Relaxed point defects in KSb5S8 (Pc)

Each is one defect in a periodic cell, named by the atoms that it adds and removes. Nearby atoms may have rearranged, and its site needn't be the most stable one. Unless it was free, the lattice is the bulk crystal's, which may come from another functional.

S in place of one K atom (K7S65Sb40, charge -1), relaxed in r2SCAN+rVV10:
112
Lattice="-8 0 9.0444 -8.3643 0 -9.1384 0 -19.4372 0" pbc="T T T"
K -8.353 -18.436 -9.119
S -8.044 -2.136 -8.741
S -9.767 -16.314 -7.184
S -8.177 -5.434 -7.06
Sb -9.743 -2.513 -7.018
S -9.701 -8.683 -6.905
Sb -8.307 -14.236 -6.834
S -6.701 -11.62 -6.761
S -6.402 -18.72 -6.556
S -10.996 -7.93 -5.521
S -8.614 -1.574 -4.967
S -6.946 -15.58 -4.869
Sb -8.131 -18.525 -4.848
Sb -6.833 -4.175 -4.573
K -12.249 -0.989 -4.593
S -5.412 -6.295 -4.499
K -4.179 -0.993 -4.532
Sb -5.139 -12.597 -4.263
S -12.035 -17.32 -4.172
S -3.88 -17.281 -4.154
S -11.884 -10.69 -4.247
Sb -10.54 -15.123 -4.052
S -3.821 -10.484 -4.047
S -8.332 -9.588 -3.846
Sb -9.205 -7.256 -3.814
S -10.573 -4.305 -3.788
S -8.938 -12.828 -3.606
S -6.723 -19.085 -2.875
S -13.73 -2.98 -2.653
Sb -10.05 -10.795 -2.565
S -5.625 -3.102 -2.607
S -12.128 -14.095 -2.476
Sb -13.747 -16.915 -2.445
Sb -5.582 -16.892 -2.429
S -4.004 -14.017 -2.443
K -13.701 -8.701 -2.435
S -2.466 -7.875 -2.168
Sb -4.106 -5.053 -2.226
Sb -12.281 -5.017 -2.215
K -5.745 -8.569 -2.079
S -10.651 -7.755 -1.956
S -10.363 -0.669 -1.992
S -2.205 -0.688 -2.007
Sb -9.197 -2.917 -1.889
S -9.443 -16.256 -1.775
Sb -7.687 -13.883 -1.679
S -14.642 -11.684 -1.432
S -6.528 -11.682 -1.296
S -7.721 -5.716 -1.325
S -12.593 -17.851 -0.408
S -4.421 -17.826 -0.395
S -10.902 -3.798 -0.326
S -2.771 -3.798 -0.307
Sb -12.093 -0.902 -0.281
Sb -3.927 -0.879 -0.311
S -15.79 -8.819 -0.167
K -8.103 -18.463 0.009
Sb -10.814 -15.331 -0.006
Sb -2.625 -15.258 0.044
S -9.366 -13.215 0.059
S -1.18 -13.134 0.08
Sb -1.017 -6.909 0.308
Sb -9.201 -6.82 0.339
Sb -14.577 -4.451 0.402
S -7.842 -2.166 0.413
Sb -13.168 -12.222 0.494
S -12.34 -9.843 0.485
S -4.213 -9.809 0.481
S -7.877 -8.946 0.457
Sb -6.372 -4.435 0.532
Sb -4.963 -12.182 0.563
S -14.592 -15.063 0.697
S -6.386 -15.154 0.765
S -12.997 -6.654 0.862
S -4.788 -6.655 0.974
S -10.678 -0.356 1.695
S -2.524 -0.328 1.681
Sb -14.253 -8.894 1.765
S -9.608 -16.397 1.944
Sb -5.91 -8.904 2.002
S -7.952 -5.382 2.144
Sb -9.547 -2.56 2.142
Sb -8.1 -14.427 2.316
S -6.431 -11.615 2.432
K -9.765 -10.883 2.426
S -6.174 -18.804 2.549
Sb -13.237 -16.466 2.646
Sb -5 -16.528 2.665
S -13.464 -3.241 2.724
Sb -11.768 -5.61 2.774
Sb -3.574 -5.497 2.84
S -5.178 -3.284 2.795
S -11.68 -13.709 3.145
S -3.589 -13.923 3.216
S -10.533 -7.798 3.174
S -8.345 -1.643 4.149
Sb -7.904 -18.563 4.238
S -6.755 -15.712 4.223
S -5.163 -6.226 4.625
Sb -6.613 -4.111 4.633
Sb -4.977 -12.709 4.853
S -8.122 -9.592 4.993
Sb -9.009 -7.214 5.034
Sb -10.359 -15.013 5.069
S -10.401 -4.35 5.255
S -8.804 -12.798 5.469
S -6.509 -19.098 6.234
Sb -9.836 -10.529 6.523
Sb -9.004 -2.975 7.202
S -9.299 -16.201 7.281
Sb -7.526 -13.85 7.371
S -7.539 -5.537 7.618

S in place of one K atom (K7S65Sb40, charge -3), loosely relaxed in r2SCAN+rVV10:
112
Lattice="-8 0 9.0444 -8.3643 0 -9.1384 0 -19.4372 0" pbc="T T T"
S -8.085 -2.238 -8.757
S -8.25 -18.521 -8.56
S -7.967 -8.976 -8.644
S -9.907 -16.118 -7.09
S -8.14 -5.47 -7.03
Sb -9.843 -2.589 -7.028
Sb -8.24 -14.294 -6.782
S -6.58 -11.551 -6.716
K -9.898 -10.877 -6.657
S -10.656 -7.773 -5.917
Sb -7.95 -18.577 -5.783
S -8.552 -1.563 -5.199
S -6.883 -15.731 -5.059
S -5.424 -6.279 -4.577
Sb -6.815 -4.121 -4.587
K -12.346 -0.917 -4.459
Sb -5.135 -12.561 -4.274
S -12.209 -17.2 -4.189
S -3.788 -17.235 -4.113
Sb -10.717 -15.168 -4.089
S -11.92 -10.456 -4.083
S -3.804 -10.441 -4.108
S -8.204 -9.501 -4.134
Sb -9.117 -7.143 -4.072
S -10.562 -4.344 -3.894
S -8.962 -12.725 -3.73
S -6.946 -19.032 -3.156
Sb -9.855 -10.648 -2.662
S -13.73 -3.16 -2.619
S -5.604 -3.105 -2.628
Sb -5.763 -17.047 -2.537
S -12.255 -14.01 -2.502
S -3.997 -13.928 -2.45
Sb -12.182 -5.147 -2.282
Sb -4.077 -5.094 -2.275
S -2.436 -7.792 -2.159
S -10.532 -7.731 -2.187
K -13.842 -8.567 -2.141
K -5.69 -8.539 -2.098
S -10.462 -0.706 -1.892
S -2.213 -0.66 -1.884
S -9.494 -16.198 -1.81
Sb -7.737 -13.84 -1.751
Sb -9.215 -2.857 -1.825
S -14.702 -11.636 -1.367
S -6.507 -11.638 -1.405
S -7.601 -5.728 -1.372
Sb -14.929 -17.43 -1.127
S -12.489 -17.821 -0.554
S -4.608 -17.911 -0.459
S -10.851 -3.977 -0.367
S -2.729 -3.922 -0.38
Sb -4.044 -0.906 -0.286
K -8.092 -18.444 -0.05
Sb -10.837 -15.195 -0.073
S -9.468 -13.071 -0.114
Sb -12.197 -0.756 -0.094
S -1.251 -13.105 0.049
Sb -2.722 -15.181 0.072
Sb -9.125 -6.828 0.212
Sb -0.942 -6.866 0.306
S -12.246 -9.853 0.429
S -7.803 -8.961 0.421
Sb -14.565 -4.431 0.421
S -7.85 -2.159 0.364
Sb -5.046 -12.279 0.483
Sb -13.153 -12.237 0.473
S -4.093 -9.865 0.472
S -14.568 -14.911 0.608
S -6.449 -14.866 0.59
Sb -6.286 -4.473 0.552
S -12.958 -6.67 0.827
S -4.766 -6.644 0.907
S -2.704 -0.448 1.746
S -10.571 -0.298 1.736
S -9.565 -16.296 1.838
Sb -13.968 -8.866 1.909
Sb -5.83 -8.94 1.954
S -7.959 -5.415 2.071
Sb -9.554 -2.543 2.095
Sb -8.076 -14.329 2.297
S -6.451 -11.546 2.342
K -9.695 -10.895 2.41
S -13.659 -18.983 2.597
S -6.215 -18.794 2.68
Sb -12.904 -16.573 2.726
S -13.432 -3.217 2.686
Sb -11.72 -5.583 2.766
S -5.26 -3.24 2.826
Sb -5.001 -16.575 2.878
Sb -3.517 -5.591 2.858
S -11.668 -13.682 3.146
S -3.588 -13.707 3.208
S -10.508 -7.78 3.156
S -8.424 -1.667 4.138
S -6.827 -15.508 4.172
Sb -7.93 -18.631 4.42
S -5.194 -6.328 4.565
Sb -6.607 -4.199 4.602
K -11.97 -1.106 4.636
Sb -4.943 -12.547 4.897
S -8.097 -9.543 5.019
Sb -9.003 -7.165 5.019
Sb -10.297 -14.917 5.138
S -10.417 -4.386 5.165
S -8.776 -12.719 5.447
S -6.666 -19.403 6.359
Sb -9.831 -10.556 6.476
Sb -9.009 -2.849 7.241
S -9.384 -16.166 7.325
Sb -7.498 -13.841 7.429
S -7.474 -5.771 7.697

S in place of one K atom (K7S65Sb40, charge +2, atomic moments summing to 0.6 μB), loosely relaxed in r2SCAN+rVV10:
112
Lattice="-8 0 9.0444 -8.3643 0 -9.1384 0 -19.4372 0" pbc="T T T"
K -8.319 -18.468 -9.076
S -8.07 -2.159 -8.738
S -7.825 -8.849 -7.989
S -9.667 -16.262 -7.151
S -8.333 -5.257 -6.999
Sb -9.751 -2.533 -6.96
Sb -8.241 -14.215 -6.81
S -6.332 -11.665 -6.574
S -6.348 -18.737 -6.53
S -8.905 -9.761 -6.514
S -10.997 -7.751 -5.694
S -8.569 -1.607 -4.945
Sb -8.089 -18.522 -4.848
S -6.912 -15.609 -4.837
S -8.123 -9.391 -4.729
Sb -6.906 -4.033 -4.581
K -12.329 -0.984 -4.582
S -5.425 -6.198 -4.523
K -4.139 -0.984 -4.522
S -12.087 -10.726 -4.418
Sb -5.103 -12.647 -4.267
S -12.058 -17.262 -4.18
Sb -10.603 -15.131 -4.15
S -3.812 -17.277 -4.143
S -3.747 -10.531 -4.093
Sb -9.343 -7.018 -4.034
S -10.612 -4.495 -3.843
S -8.977 -12.67 -3.626
S -6.683 -19.064 -2.87
S -13.78 -3.122 -2.661
S -5.668 -3.033 -2.629
Sb -13.807 -16.956 -2.458
S -12.127 -13.949 -2.534
Sb -10.923 -11.69 -2.482
Sb -5.563 -16.872 -2.441
S -3.901 -14.062 -2.393
Sb -4.27 -5.127 -2.357
K -13.717 -8.635 -2.214
K -5.742 -8.616 -2.182
Sb -12.359 -5.094 -2.238
S -10.408 -8.006 -2.108
S -2.537 -7.66 -2.089
S -10.407 -0.698 -2.018
S -9.438 -16.226 -1.87
S -2.242 -0.827 -1.919
Sb -9.207 -2.914 -1.811
Sb -7.696 -13.845 -1.731
S -7.724 -5.675 -1.397
S -6.511 -11.651 -1.309
S -14.625 -11.575 -1.224
S -12.645 -17.861 -0.438
S -4.346 -17.828 -0.415
S -10.981 -3.873 -0.37
S -2.617 -4.139 -0.284
Sb -12.152 -0.91 -0.32
Sb -3.947 -0.824 -0.163
K -8.156 -18.458 -0.061
Sb -10.842 -15.37 -0.09
Sb -2.557 -15.247 0.034
S -9.374 -13.23 0.013
S -1.145 -13.111 0.113
Sb -9.223 -6.91 0.113
Sb -1.338 -6.467 0.116
S -7.776 -8.944 0.377
S -7.925 -2.15 0.361
Sb -13.017 -12.286 0.525
Sb -4.886 -12.154 0.454
S -12.097 -9.89 0.463
S -4.111 -9.795 0.477
Sb -6.422 -4.392 0.546
Sb -14.608 -4.367 0.572
S -6.442 -15.219 0.684
S -14.508 -14.941 0.694
S -4.809 -6.618 0.914
S -13.019 -6.683 0.972
S -10.745 -0.355 1.648
S -2.477 -0.272 1.745
S -9.664 -16.454 1.869
Sb -5.822 -8.718 1.912
S -8.04 -5.366 2.077
Sb -9.635 -2.551 2.12
Sb -13.499 -8.932 2.212
Sb -8.149 -14.515 2.266
S -6.437 -11.714 2.338
K -9.605 -10.863 2.444
S -6.22 -18.825 2.497
Sb -5.052 -16.553 2.548
Sb -13.164 -16.49 2.705
S -13.472 -3.191 2.684
Sb -11.689 -5.57 2.778
S -5.345 -3.183 2.789
Sb -3.631 -5.504 2.923
S -3.654 -13.942 3.091
S -11.632 -13.813 3.201
S -10.547 -7.769 3.229
S -8.488 -1.6 4.134
Sb -7.95 -18.542 4.183
S -6.766 -15.721 4.151
Sb -5.275 -12.653 4.413
Sb -6.756 -4.134 4.522
S -5.353 -6.24 4.568
Sb -10.276 -15.047 5.121
S -8.124 -9.499 5.119
Sb -9.03 -7.141 5.099
S -10.483 -4.307 5.252
S -8.743 -12.736 5.498
S -6.548 -19.109 6.192
Sb -9.806 -10.661 6.516
Sb -9.043 -3.021 7.17
S -9.138 -16.179 7.341
Sb -7.412 -13.774 7.459
S -7.51 -5.83 7.731

S in place of one K atom (K7S65Sb40, charge -2, atomic moments summing to 0.6 μB), loosely relaxed in r2SCAN+rVV10:
112
Lattice="-8 0 9.0444 -8.3643 0 -9.1384 0 -19.4372 0" pbc="T T T"
S -8.343 -18.268 -8.727
S -7.971 -8.931 -8.703
S -8.081 -2.084 -8.707
S -9.687 -16.351 -7.367
S -8.176 -5.401 -7.02
Sb -9.829 -2.515 -7.004
Sb -8.231 -14.357 -6.829
S -6.636 -11.571 -6.768
K -9.896 -10.865 -6.735
S -5.991 -18.981 -6.386
S -10.662 -7.776 -5.918
Sb -8.01 -18.616 -5.09
S -6.913 -15.696 -4.995
S -8.626 -1.619 -4.992
S -5.392 -6.274 -4.518
Sb -6.824 -4.154 -4.542
K -12.352 -0.961 -4.466
Sb -5.141 -12.537 -4.315
S -12.175 -17.25 -4.184
S -11.901 -10.522 -4.174
S -8.214 -9.532 -4.161
S -3.831 -17.267 -4.134
Sb -10.647 -15.248 -4.054
S -3.801 -10.423 -4.111
Sb -9.123 -7.173 -4.063
S -10.554 -4.363 -3.855
S -8.928 -12.769 -3.758
S -6.838 -19.068 -2.91
Sb -9.867 -10.701 -2.713
S -13.728 -3.169 -2.607
S -5.604 -3.091 -2.606
Sb -5.647 -16.94 -2.457
S -12.182 -14.041 -2.536
S -4.008 -13.953 -2.508
Sb -12.191 -5.168 -2.265
K -13.814 -8.601 -2.195
S -10.537 -7.762 -2.183
S -2.414 -7.807 -2.152
Sb -4.063 -5.05 -2.242
K -5.708 -8.549 -2.109
S -10.445 -0.712 -1.916
S -2.247 -0.612 -1.904
S -9.485 -16.256 -1.808
Sb -7.717 -13.843 -1.758
Sb -9.217 -2.906 -1.82
S -6.508 -11.651 -1.412
S -14.678 -11.638 -1.44
S -7.612 -5.717 -1.36
Sb -14.887 -17.329 -1.334
S -12.572 -17.861 -0.452
S -4.563 -17.861 -0.411
S -10.875 -3.964 -0.34
S -2.741 -3.805 -0.327
Sb -4.022 -0.898 -0.261
Sb -12.196 -0.833 -0.184
Sb -10.827 -15.23 -0.067
S -9.461 -13.106 -0.124
Sb -2.677 -15.215 -0.028
S -1.225 -13.131 0.012
K -8.092 -18.437 0.052
Sb -9.117 -6.842 0.227
Sb -0.95 -6.819 0.295
Sb -13.163 -12.23 0.448
S -4.09 -9.863 0.442
S -12.277 -9.832 0.43
S -7.785 -8.964 0.428
S -7.87 -2.152 0.384
Sb -5.021 -12.287 0.465
Sb -14.568 -4.369 0.469
S -14.51 -14.924 0.618
S -6.411 -14.883 0.58
Sb -6.299 -4.46 0.573
S -12.994 -6.62 0.867
S -4.762 -6.631 0.921
S -10.673 -0.327 1.72
S -2.69 -0.383 1.768
S -9.561 -16.291 1.855
Sb -14.012 -8.858 1.892
Sb -5.803 -8.939 1.951
S -7.968 -5.421 2.084
Sb -9.578 -2.542 2.102
Sb -8.039 -14.33 2.279
S -6.42 -11.565 2.331
K -9.7 -10.885 2.379
S -6.194 -18.816 2.698
Sb -13.061 -16.661 2.702
S -13.463 -3.21 2.734
Sb -11.72 -5.572 2.797
S -5.265 -3.237 2.827
Sb -4.96 -16.595 2.88
Sb -3.507 -5.592 2.862
S -3.5 -13.804 3.138
S -11.691 -13.645 3.09
S -10.51 -7.764 3.165
S -6.786 -15.513 4.162
S -8.462 -1.647 4.154
Sb -7.932 -18.632 4.4
S -5.187 -6.319 4.576
Sb -6.605 -4.196 4.609
K -12.012 -1.081 4.6
Sb -4.886 -12.635 4.804
Sb -10.325 -14.909 5.028
S -8.093 -9.539 4.989
Sb -8.988 -7.159 5.019
S -10.386 -4.352 5.221
S -8.782 -12.732 5.404
S -6.666 -19.399 6.365
Sb -9.827 -10.52 6.463
S -9.392 -16.169 7.19
Sb -7.505 -13.807 7.344
Sb -9.007 -2.774 7.27
S -7.493 -5.683 7.718

S in place of one Sb atom (K8S65Sb39, charge +1), relaxed in r2SCAN+rVV10:
112
Lattice="-8 0 9.0444 -8.3643 0 -9.1384 0 -19.4372 0" pbc="T T T"
K -8.285 -18.421 -8.982
S -7.953 -8.935 -8.624
Sb -9.817 -2.638 -7.266
S -9.763 -16.312 -7.127
S -8.138 -5.362 -7.039
Sb -8.297 -14.303 -6.76
S -6.589 -11.59 -6.653
K -9.917 -10.855 -6.677
S -6.358 -18.798 -6.342
S -10.661 -7.783 -5.919
S -8.491 -1.43 -4.93
S -7.703 -18.945 -4.827
S -6.943 -15.484 -4.843
Sb -6.838 -3.99 -4.598
K -12.275 -0.988 -4.608
S -5.391 -6.186 -4.462
Sb -5.248 -12.65 -4.252
S -12.118 -17.282 -4.168
S -3.891 -17.27 -4.156
S -3.813 -10.576 -4.154
S -11.99 -10.473 -4.116
S -8.286 -9.594 -4.086
Sb -9.135 -7.204 -4.05
Sb -10.602 -15.04 -4.015
S -10.525 -4.333 -3.878
S -9.021 -12.789 -3.629
S -6.676 -19.162 -2.989
S -13.742 -3.087 -2.672
Sb -10.012 -10.558 -2.589
S -5.602 -3.045 -2.624
Sb -5.631 -16.838 -2.482
S -12.23 -14.028 -2.472
Sb -13.826 -16.949 -2.427
S -4.057 -14.098 -2.412
Sb -4.179 -5.111 -2.37
Sb -12.22 -5.063 -2.314
K -13.888 -8.565 -2.155
K -5.728 -8.635 -2.153
S -10.58 -7.811 -2.183
S -2.482 -7.798 -2.145
S -10.377 -0.672 -2.015
S -2.164 -0.659 -1.981
S -9.523 -16.242 -1.798
Sb -9.17 -2.897 -1.846
Sb -7.778 -13.841 -1.704
S -7.634 -5.7 -1.395
S -6.57 -11.663 -1.324
S -14.744 -11.632 -1.336
S -4.6 -17.894 -0.457
S -12.729 -17.91 -0.369
S -10.881 -3.857 -0.358
Sb -3.973 -0.909 -0.356
Sb -12.117 -0.931 -0.323
S -2.626 -3.757 -0.208
K -8.139 -18.426 -0.018
Sb -10.87 -15.304 -0.031
S -9.46 -13.177 0.026
Sb -2.676 -15.273 0.113
S -1.277 -13.151 0.079
Sb -9.106 -6.821 0.225
Sb -0.924 -6.824 0.317
S -15.966 -2.12 0.284
S -7.783 -8.94 0.42
Sb -14.485 -4.408 0.439
S -7.828 -2.146 0.362
Sb -13.178 -12.229 0.492
Sb -5.035 -12.242 0.538
S -4.118 -9.882 0.48
S -12.291 -9.848 0.456
Sb -6.292 -4.444 0.539
S -6.457 -15.112 0.748
S -14.587 -14.983 0.705
S -4.757 -6.665 0.92
S -12.955 -6.636 0.918
S -10.696 -0.357 1.64
S -2.576 -0.407 1.623
S -9.667 -16.37 1.931
Sb -13.992 -8.878 1.965
Sb -5.827 -8.877 1.969
S -7.949 -5.412 2.068
Sb -9.554 -2.544 2.07
Sb -8.155 -14.396 2.316
S -6.454 -11.596 2.409
K -9.691 -10.833 2.365
S -6.227 -18.757 2.556
Sb -5.092 -16.502 2.713
S -13.408 -3.187 2.676
Sb -13.121 -16.243 2.753
Sb -11.677 -5.582 2.789
S -5.249 -3.23 2.757
Sb -3.5 -5.61 2.851
S -11.791 -13.868 3.179
S -3.554 -13.733 3.21
S -10.539 -7.786 3.191
S -8.409 -1.616 4.115
S -6.806 -15.598 4.238
Sb -7.969 -18.568 4.253
Sb -6.609 -4.158 4.538
K -11.981 -1.048 4.504
S -5.176 -6.279 4.583
Sb -4.983 -12.577 4.839
S -8.144 -9.6 5.038
Sb -9 -7.229 5.055
Sb -10.308 -15.059 5.204
S -10.382 -4.291 5.291
S -8.85 -12.787 5.494
S -6.578 -19.129 6.24
Sb -9.903 -10.57 6.497
Sb -8.972 -2.893 7.175
S -9.326 -16.243 7.366
Sb -7.541 -13.815 7.432
S -7.471 -5.704 7.711

K in place of one S atom (K9S63Sb40, charge +1), loosely relaxed in r2SCAN+rVV10:
112
Lattice="-8 0 9.0444 -8.3643 0 -9.1384 0 -19.4372 0" pbc="T T T"
S -8.005 -9.007 -8.718
S -8.035 -2.213 -8.729
S -9.814 -16.466 -7.088
S -8.191 -5.495 -7.034
Sb -9.736 -2.554 -6.95
Sb -8.343 -14.479 -6.638
S -6.631 -11.878 -6.567
K -9.972 -10.852 -6.615
S -6.26 -18.834 -6.423
S -10.782 -7.784 -5.909
S -8.533 -1.626 -4.947
Sb -8.03 -18.563 -4.763
S -6.856 -15.721 -4.768
Sb -6.853 -4.171 -4.552
K -12.352 -0.963 -4.598
S -5.406 -6.293 -4.525
Sb -5.231 -12.691 -4.301
S -12.062 -17.279 -4.204
S -3.943 -10.525 -4.231
S -8.369 -9.611 -4.092
Sb -9.209 -7.243 -4.081
S -3.736 -17.314 -4.036
S -12.148 -10.478 -4
Sb -10.514 -15.025 -3.931
S -10.613 -4.216 -3.885
S -9.012 -12.777 -3.599
S -6.641 -19.105 -2.768
S -13.85 -2.997 -2.667
S -5.608 -3.107 -2.645
Sb -13.776 -16.888 -2.49
S -12.225 -14.066 -2.474
Sb -10.095 -10.543 -2.55
Sb -5.503 -16.893 -2.354
S -3.908 -14.028 -2.308
Sb -4.106 -5.103 -2.261
Sb -12.28 -4.877 -2.279
K -5.784 -8.58 -2.151
S -10.587 -7.832 -2.158
S -2.516 -7.822 -2.148
S -10.383 -0.609 -2.067
K -13.701 -7.962 -2.02
Sb -9.221 -2.842 -1.947
S -2.154 -0.685 -1.934
S -9.458 -16.201 -1.802
Sb -7.698 -13.81 -1.695
S -7.713 -5.664 -1.391
S -6.561 -11.61 -1.269
S -12.629 -17.806 -0.445
S -10.937 -3.757 -0.39
Sb -12.128 -0.838 -0.365
S -4.305 -17.817 -0.329
S -2.764 -3.857 -0.325
Sb -3.896 -0.877 -0.242
K -16.198 -18.474 0.044
K -8.15 -18.402 0.006
Sb -10.857 -15.258 -0.022
S -9.42 -13.16 0.011
Sb -2.638 -15.322 0.106
S -12.537 -10.139 0.233
S -1.118 -13.205 0.258
Sb -1.019 -6.865 0.265
Sb -9.137 -6.805 0.256
S -7.896 -2.111 0.346
Sb -13.4 -12.662 0.515
Sb -4.979 -12.214 0.529
S -4.117 -9.826 0.476
S -7.782 -8.904 0.459
Sb -14.559 -4.459 0.505
Sb -6.393 -4.348 0.488
S -6.403 -15.053 0.725
S -14.639 -15.238 0.806
S -12.979 -6.757 0.872
S -4.797 -6.608 0.886
S -10.741 -0.291 1.63
S -2.474 -0.369 1.736
Sb -13.975 -8.95 1.817
S -9.604 -16.335 1.923
Sb -5.788 -8.757 1.962
S -8.009 -5.341 2.056
Sb -9.605 -2.471 2.084
Sb -8.119 -14.355 2.287
K -9.819 -10.874 2.291
S -6.393 -11.607 2.444
S -6.206 -18.722 2.542
Sb -5.013 -16.505 2.693
S -13.488 -3.263 2.692
S -5.288 -3.176 2.733
Sb -11.717 -5.616 2.804
Sb -3.553 -5.55 2.823
Sb -13.04 -16.628 2.864
S -3.433 -13.704 3.142
S -10.537 -7.798 3.161
S -11.644 -13.809 3.256
S -8.469 -1.545 4.116
Sb -7.957 -18.508 4.239
S -6.716 -15.545 4.211
S -5.254 -6.205 4.52
Sb -6.673 -4.097 4.493
K -12.081 -1.047 4.54
Sb -5.004 -12.678 4.62
S -8.291 -9.636 4.976
Sb -9.052 -7.218 5.049
Sb -10.221 -14.878 5.195
S -10.422 -4.391 5.19
S -8.665 -12.769 5.694
S -6.564 -19.076 6.214
Sb -10.071 -10.616 6.426
K -6.444 -10.819 7.133
Sb -9.022 -2.946 7.234
S -9.141 -16.184 7.435
S -7.583 -5.697 7.694
Sb -7.363 -14.052 7.778

K in place of one S atom (K9S63Sb40, charge +3), relaxed in r2SCAN+rVV10:
112
Lattice="-8 0 9.0444 -8.3643 0 -9.1384 0 -19.4372 0" pbc="T T T"
S -8.031 -2.105 -8.682
S -7.96 -8.866 -8.455
S -9.805 -16.295 -7.189
Sb -9.755 -2.504 -6.974
S -8.145 -5.33 -6.937
Sb -8.317 -14.321 -6.777
S -6.358 -18.723 -6.553
S -6.57 -11.525 -6.642
K -9.72 -10.861 -6.626
S -10.768 -8.019 -5.595
Sb -8.109 -18.58 -4.856
S -7.001 -15.535 -4.873
S -8.556 -1.612 -4.943
K -12.313 -1.005 -4.631
S -5.341 -6.239 -4.457
Sb -6.779 -4.133 -4.515
S -12.12 -17.254 -4.363
Sb -5.091 -12.54 -4.307
S -3.876 -17.25 -4.187
Sb -10.816 -15.082 -4.196
S -3.767 -10.425 -4.036
S -7.728 -9.355 -3.934
Sb -9.113 -7.179 -3.909
S -10.572 -4.417 -3.846
S -9.102 -12.568 -3.567
S -6.683 -19.098 -2.876
K -11.916 -10.951 -2.868
S -12.432 -14.132 -2.659
S -13.773 -3.11 -2.683
Sb -13.819 -16.874 -2.577
S -5.57 -3.041 -2.569
S -3.96 -14.003 -2.483
Sb -5.565 -16.909 -2.423
Sb -12.3 -5.068 -2.276
Sb -4.063 -4.992 -2.204
S -10.507 -7.925 -2.057
S -2.279 -7.844 -2.055
S -10.332 -0.705 -2.089
S -9.557 -16.203 -2.017
Sb -8.586 -10.561 -2.009
K -5.378 -8.434 -1.954
S -2.157 -0.643 -1.98
Sb -7.941 -14.085 -1.914
K -14.115 -8.292 -1.881
Sb -9.141 -2.945 -1.916
S -6.428 -11.749 -1.528
S -7.749 -5.679 -1.38
S -14.741 -11.541 -1.332
S -12.554 -17.809 -0.587
S -4.344 -17.794 -0.421
S -10.951 -3.716 -0.376
Sb -12.044 -1.021 -0.389
S -2.744 -3.729 -0.275
Sb -3.886 -0.894 -0.275
Sb -11.168 -15.519 -0.242
K -8.229 -18.493 -0.134
K -16.312 -18.392 -0.079
S -9.508 -13.256 -0.121
Sb -2.64 -15.233 -0.018
S -1.287 -13.073 0.04
Sb -9.216 -6.869 0.176
S -12.265 -9.827 0.414
S -7.755 -8.954 0.384
Sb -0.928 -6.776 0.397
S -7.809 -2.209 0.355
Sb -13.211 -12.214 0.518
S -6.672 -15.268 0.561
Sb -5.085 -12.349 0.587
Sb -6.342 -4.417 0.568
Sb -14.505 -4.337 0.559
S -14.626 -14.934 0.657
S -4.141 -10.048 0.74
S -12.937 -6.586 0.928
S -4.724 -6.777 0.969
S -10.689 -0.443 1.61
S -9.882 -16.504 1.672
S -2.504 -0.299 1.706
Sb -8.519 -14.416 1.961
Sb -13.887 -8.812 2.006
Sb -5.838 -8.731 1.997
S -7.947 -5.445 2.086
Sb -9.554 -2.617 2.073
Sb -5.192 -16.485 2.348
S -6.776 -11.915 2.277
K -9.827 -10.798 2.431
S -6.307 -18.696 2.461
Sb -13.213 -16.484 2.739
S -5.15 -3.348 2.76
S -13.412 -3.192 2.762
Sb -11.662 -5.555 2.858
S -3.709 -13.547 3.01
Sb -3.447 -5.76 2.978
S -11.648 -13.669 3.096
S -10.491 -7.759 3.232
S -6.743 -15.44 4.062
S -8.374 -1.644 4.102
Sb -7.989 -18.642 4.249
Sb -5.723 -13.125 4.351
Sb -6.632 -4.191 4.5
K -12.111 -0.964 4.514
S -5.227 -6.334 4.641
Sb -10.283 -14.924 5.038
S -8.031 -9.553 4.989
Sb -8.934 -7.183 5.054
S -10.345 -4.321 5.288
S -8.752 -12.774 5.399
S -6.483 -19.135 6.153
Sb -9.762 -10.507 6.496
Sb -8.978 -2.882 7.246
S -9.248 -16.14 7.255
Sb -7.53 -13.783 7.458
S -7.539 -5.608 7.806
